Relaxed point defects in RhSb2 (P21/c)

Each is one defect in a periodic cell, named by the atoms that it adds and removes. Nearby atoms may have rearranged, and its site needn't be the most stable one. Unless it was free, the lattice is the bulk crystal's, which may come from another functional.

One Sb vacancy (Rh24Sb47), relaxed in r2SCAN+rVV10:
71
Lattice="0.6272 0 12.0345 9.6398 -6.5844 -5.9815 19.2797 0 -11.9631" pbc="T T T"
Sb 25.504 -5.669 -15.716
Rh 25.05 -6.571 -13.232
Sb 27.481 -5.663 -13.007
Sb 23.992 -4.187 -12.717
Sb 21.234 -2.375 -11.207
Sb 17.725 -0.892 -10.908
Rh 20.083 -6.496 -10.666
Rh 16.893 -3.291 -10.255
Rh 23.532 -3.296 -10.224
Sb 19.339 -4.159 -10.008
Sb 15.834 -5.682 -9.731
Sb 22.457 -5.684 -9.717
Sb 19.708 -0.887 -8.195
Sb 16.232 -2.377 -7.912
Sb 22.856 -2.388 -7.885
Rh 18.666 -3.293 -7.667
Rh 28.668 -6.579 -7.194
Sb 17.845 -5.684 -6.999
Sb 24.467 -5.683 -6.98
Sb 14.358 -4.202 -6.742
Sb 20.987 -4.2 -6.699
Sb 18.201 -2.383 -5.186
Sb 14.663 -0.946 -4.956
Sb 8.058 -0.898 -4.93
Rh 10.516 -6.576 -4.699
Rh 17.127 -0.002 -4.68
Rh 23.794 -6.576 -4.629
Rh 7.273 -3.288 -4.257
Rh 13.94 -3.348 -4.295
Rh 20.522 -3.29 -4.217
Sb 9.842 -4.001 -4.141
Sb 16.323 -4.209 -4
Sb 22.965 -4.195 -3.983
Sb 12.832 -5.673 -3.729
Sb 19.481 -5.694 -3.695
Sb 10.079 -0.895 -2.223
Sb 16.7 -0.901 -2.19
Sb 13.189 -2.398 -1.983
Sb 6.599 -2.386 -1.928
Sb 19.85 -2.378 -1.88
Rh 9.037 -3.289 -1.713
Rh 15.667 -3.293 -1.66
Rh 22.291 -3.285 -1.653
Rh 5.771 -0.006 -1.26
Rh 19.04 -6.583 -1.195
Rh 12.396 -0.004 -1.237
Sb 14.834 -5.683 -1.011
Sb 21.464 -5.661 -0.969
Sb 11.345 -4.19 -0.736
Sb 17.981 -4.191 -0.703
Sb 8.576 -2.398 0.801
Sb 15.198 -2.374 0.815
Sb 5.076 -0.905 1.081
Sb 11.721 -0.915 1.105
Rh 7.517 -0.013 1.312
Rh 10.886 -3.29 1.774
Sb 6.688 -4.207 1.978
Sb 13.327 -4.198 2.012
Sb 9.823 -5.675 2.277
Sb 7.09 -0.919 3.801
Sb 13.709 -0.917 3.858
Sb 10.294 -2.394 4.193
Rh 6.009 -3.299 4.311
Rh 12.735 -3.334 4.328
Rh 2.755 -0.003 4.744
Sb 11.827 -5.672 5.003
Sb 8.344 -4.185 5.287
Sb 5.573 -2.393 6.797
Sb 2.064 -0.902 7.079
Rh 4.506 -0.004 7.316
Sb 4.067 -0.898 9.808
